Relaxed structures from a DFT study of Al(CH3CH(CH2)CH3)Cl2 adsorbed on Al/Rh-terminated RhAl(110)

They can include metastable forms and reference structures, such as a clean host or a free molecule. Learned potentials proposed many of the starting structures, and made any amorphous part.

A slab (Al33C4Cl2H9Rh32), relaxed in rev-vdW-DF2 with the first 32 atoms held:
80
Lattice="10.3569 0 0 -3.4523 9.7646 0 0 0 25" pbc="T T F"
Rh 0.863 1.221 6
Al 3.452 1.221 6
Rh 6.042 1.221 6
Al 8.631 1.221 6
Al 0 3.662 6
Rh 2.589 3.662 6
Al 5.178 3.662 6
Rh 7.768 3.662 6
Rh -0.863 6.103 6
Al 1.726 6.103 6
Rh 4.315 6.103 6
Al 6.905 6.103 6
Al -1.726 8.544 6
Rh 0.863 8.544 6
Al 3.452 8.544 6
Rh 6.042 8.544 6
Al 0 0 8.114
Rh 2.589 0 8.114
Al 5.178 0 8.114
Rh 7.768 0 8.114
Rh -0.863 2.441 8.114
Al 1.726 2.441 8.114
Rh 4.315 2.441 8.114
Al 6.905 2.441 8.114
Al -1.726 4.882 8.114
Rh 0.863 4.882 8.114
Al 3.452 4.882 8.114
Rh 6.042 4.882 8.114
Rh -2.589 7.324 8.114
Al 0 7.324 8.114
Rh 2.589 7.324 8.114
Al 5.179 7.324 8.114
Rh 0.848 1.233 10.209
Al 3.467 1.232 10.239
Rh 6.053 1.208 10.178
Rh 7.789 3.65 10.209
Rh 2.582 3.668 10.178
Al 5.179 3.655 10.242
Rh -0.875 6.109 10.199
Rh 4.313 6.097 10.183
Al -1.723 8.545 10.24
Rh 0.869 8.539 10.186
Al 3.441 8.529 10.23
Rh 6.047 8.541 10.19
Al 8.632 1.233 10.258
Al 0 3.663 10.27
Al 1.728 6.101 10.251
Al 6.907 6.102 10.264
Rh 2.636 0.011 12.218
Rh 4.317 2.454 12.253
Rh 0.868 4.889 12.259
Rh 6.031 4.868 12.252
Rh -2.523 7.317 12.294
Rh 2.599 7.33 12.267
Rh 4.323 9.757 12.282
Al 6.859 2.415 12.434
Rh 9.494 2.423 12.359
Al 1.764 2.456 12.401
Al 8.618 4.878 12.415
Al 0.046 7.326 12.396
Al 5.171 7.315 12.356
Al -3.445 9.752 12.353
Al 5.212 0.037 12.468
Al 3.453 4.873 12.451
Cl -3.043 8.759 14.549
Al 8.432 0.125 14.617
H 2.597 7.722 14.847
Cl 9.372 2.205 14.914
H 4.956 6.822 15.31
C 2.419 7.767 15.941
H 1.698 8.581 16.123
H 1.945 6.816 16.23
C 4.724 6.864 16.39
C 4.332 9.38 16.415
H 7.047 0.399 16.676
H 4.312 5.882 16.669
C 3.732 7.99 16.693
H 5.675 7.004 16.925
H 5.199 9.555 17.079
H 3.502 7.939 17.775

A slab (Al33C4Cl2H9Rh32), relaxed in rev-vdW-DF2 with the first 32 atoms held:
80
Lattice="10.3569 0 0 -3.4523 9.7646 0 0 0 25" pbc="T T F"
Rh 0.863 1.221 6
Al 3.452 1.221 6
Rh 6.042 1.221 6
Al 8.631 1.221 6
Al 0 3.662 6
Rh 2.589 3.662 6
Al 5.178 3.662 6
Rh 7.768 3.662 6
Rh -0.863 6.103 6
Al 1.726 6.103 6
Rh 4.315 6.103 6
Al 6.905 6.103 6
Al -1.726 8.544 6
Rh 0.863 8.544 6
Al 3.452 8.544 6
Rh 6.042 8.544 6
Al 0 0 8.114
Rh 2.589 0 8.114
Al 5.178 0 8.114
Rh 7.768 0 8.114
Rh -0.863 2.441 8.114
Al 1.726 2.441 8.114
Rh 4.315 2.441 8.114
Al 6.905 2.441 8.114
Al -1.726 4.882 8.114
Rh 0.863 4.882 8.114
Al 3.452 4.882 8.114
Rh 6.042 4.882 8.114
Rh -2.589 7.324 8.114
Al 0 7.324 8.114
Rh 2.589 7.324 8.114
Al 5.179 7.324 8.114
Rh 0.853 1.229 10.185
Al 3.447 1.219 10.241
Rh 6.057 1.21 10.201
Rh 2.582 3.663 10.188
Al 5.176 3.66 10.235
Rh 7.781 3.655 10.18
Rh -0.858 6.098 10.186
Al 1.716 6.086 10.229
Rh 4.321 6.106 10.19
Al 6.904 6.104 10.241
Rh 0.866 8.537 10.168
Al -1.721 8.553 10.237
Rh 6.021 8.554 10.221
Al 8.632 1.217 10.273
Al 0.005 3.665 10.258
Al 3.463 8.556 10.258
Rh 2.583 0.01 12.249
Rh 4.318 2.436 12.24
Rh 6.065 4.85 12.23
Rh -2.56 7.333 12.227
Rh -0.856 2.453 12.267
Rh 0.873 4.906 12.28
Rh 2.598 7.331 12.255
Al 0.02 0.004 12.419
Al 1.74 2.447 12.445
Al 6.896 2.437 12.393
Al -1.707 4.895 12.404
Al 3.456 4.888 12.404
Al 1.676 9.749 12.407
Rh 4.323 9.738 12.352
Al 5.204 7.269 12.529
Al 0.03 7.359 12.452
Al 3.114 7.626 14.631
H 1.085 5.434 14.666
Cl 7.197 0.056 14.888
Cl 5.283 6.828 14.96
H 3.266 4.596 15.57
C 1.3 5.553 15.766
H 1.933 3.469 15.921
C 1.85 6.966 16.006
H 1.025 7.704 16.005
C 2.323 4.478 16.13
H -0.787 6.059 16.167
H -0.428 4.314 16.257
C -0.033 5.319 16.48
H 2.321 7.024 17.005
H 2.573 4.53 17.203
H 0.088 5.404 17.572

A slab (Al33C4Cl2H9Rh32), relaxed in rev-vdW-DF2 with the first 32 atoms held:
80
Lattice="10.3569 0 0 -3.4523 9.7646 0 0 0 25" pbc="T T F"
Rh 0.863 1.221 6
Al 3.452 1.221 6
Rh 6.042 1.221 6
Al 8.631 1.221 6
Al 0 3.662 6
Rh 2.589 3.662 6
Al 5.178 3.662 6
Rh 7.768 3.662 6
Rh -0.863 6.103 6
Al 1.726 6.103 6
Rh 4.315 6.103 6
Al 6.905 6.103 6
Al -1.726 8.544 6
Rh 0.863 8.544 6
Al 3.452 8.544 6
Rh 6.042 8.544 6
Al 0 0 8.114
Rh 2.589 0 8.114
Al 5.178 0 8.114
Rh 7.768 0 8.114
Rh -0.863 2.441 8.114
Al 1.726 2.441 8.114
Rh 4.315 2.441 8.114
Al 6.905 2.441 8.114
Al -1.726 4.882 8.114
Rh 0.863 4.882 8.114
Al 3.452 4.882 8.114
Rh 6.042 4.882 8.114
Rh -2.589 7.324 8.114
Al 0 7.324 8.114
Rh 2.589 7.324 8.114
Al 5.179 7.324 8.114
Rh 0.855 1.222 10.169
Al 3.452 1.216 10.241
Rh 6.045 1.214 10.188
Al 8.618 1.206 10.229
Rh 2.574 3.672 10.201
Al 5.177 3.659 10.235
Rh 7.768 3.668 10.19
Rh -0.847 6.087 10.221
Rh 4.305 6.113 10.18
Al 6.905 6.103 10.241
Rh 0.874 8.538 10.185
Rh 6.035 8.548 10.186
Al -1.719 8.552 10.237
Al 0.007 3.676 10.257
Al 1.722 6.103 10.273
Al 3.453 8.55 10.258
Rh 4.309 2.442 12.24
Rh 6.003 4.894 12.23
Rh -2.591 7.355 12.227
Rh -0.853 9.763 12.249
Rh 7.786 0.018 12.28
Rh -0.861 2.453 12.255
Rh 2.598 7.335 12.267
Al 5.179 0.016 12.445
Al 1.727 2.389 12.408
Al 6.909 2.448 12.404
Rh 0.836 4.881 12.352
Al 3.451 4.873 12.393
Al -0.003 7.343 12.418
Al 5.184 7.347 12.404
Al 0.022 0.041 12.453
Al 8.571 4.889 12.528
Al -0.755 3.042 14.631
H 8.188 0.406 14.669
Cl 1.108 4.359 14.888
Cl 8.134 4.826 14.959
H 6.687 2.207 15.55
C 8.226 0.657 15.768
H 6.048 0.588 15.919
H -0.006 1.087 16.007
C 9.387 1.632 16.006
C 6.878 1.284 16.122
H 5.918 8.609 16.185
H 4.15 8.39 16.271
C 4.975 9.088 16.492
H 9.289 2.099 17.004
H 6.844 1.55 17.191
H 5.014 9.237 17.583

A slab (Al33C4Cl2H9Rh32), relaxed in rev-vdW-DF2 with the first 32 atoms held:
80
Lattice="10.3569 0 0 -3.4523 9.7646 0 0 0 25" pbc="T T F"
Rh 0.863 1.221 6
Al 3.452 1.221 6
Rh 6.042 1.221 6
Al 8.631 1.221 6
Al 0 3.662 6
Rh 2.589 3.662 6
Al 5.178 3.662 6
Rh 7.768 3.662 6
Rh -0.863 6.103 6
Al 1.726 6.103 6
Rh 4.315 6.103 6
Al 6.905 6.103 6
Al -1.726 8.544 6
Rh 0.863 8.544 6
Al 3.452 8.544 6
Rh 6.042 8.544 6
Al 0 0 8.114
Rh 2.589 0 8.114
Al 5.178 0 8.114
Rh 7.768 0 8.114
Rh -0.863 2.441 8.114
Al 1.726 2.441 8.114
Rh 4.315 2.441 8.114
Al 6.905 2.441 8.114
Al -1.726 4.882 8.114
Rh 0.863 4.882 8.114
Al 3.452 4.882 8.114
Rh 6.042 4.882 8.114
Rh -2.589 7.324 8.114
Al 0 7.324 8.114
Rh 2.589 7.324 8.114
Al 5.179 7.324 8.114
Rh 0.857 1.217 10.182
Al 3.438 1.202 10.224
Rh 6.028 1.226 10.176
Al 8.625 1.218 10.242
Rh 2.583 3.667 10.188
Rh 7.75 3.678 10.21
Rh -0.854 6.095 10.2
Al 1.725 6.106 10.239
Rh 4.332 6.094 10.21
Rh 0.856 8.548 10.185
Rh 6.051 8.538 10.18
Al 3.458 8.562 10.24
Al -0.002 3.665 10.265
Al 5.193 3.672 10.252
Al 6.905 6.103 10.275
Al -1.729 8.546 10.255
Rh 2.581 7.371 12.218
Rh 2.594 0.018 12.272
Rh 7.78 0.008 12.252
Rh 4.304 2.445 12.259
Rh 9.483 2.428 12.253
Rh 0.831 4.951 12.295
Rh -2.586 7.333 12.265
Al 1.717 2.432 12.358
Al 6.894 2.39 12.428
Al 3.438 4.881 12.35
Rh 6.021 4.874 12.364
Al 8.629 4.872 12.418
Al -0.018 7.376 12.402
Al 5.18 7.364 12.403
Al 5.198 0.044 12.462
Al 10.352 0.002 12.458
Cl 2.332 4.952 14.523
Al 4.202 3.064 14.589
H 3.024 0.382 14.835
Cl 5.82 4.615 14.97
H 5.498 0.274 15.341
H 1.21 8.52 15.751
C 3.387 0.532 15.886
C 1.284 9.59 16.004
C 3.53 2.039 16.145
H 2.544 2.485 16.371
H -1.221 8.573 16.565
H 1.356 0.357 16.666
C -1.112 9.646 16.794
H 4.167 2.22 17.029
H 1.671 9.668 17.034
H -0.824 9.742 17.854
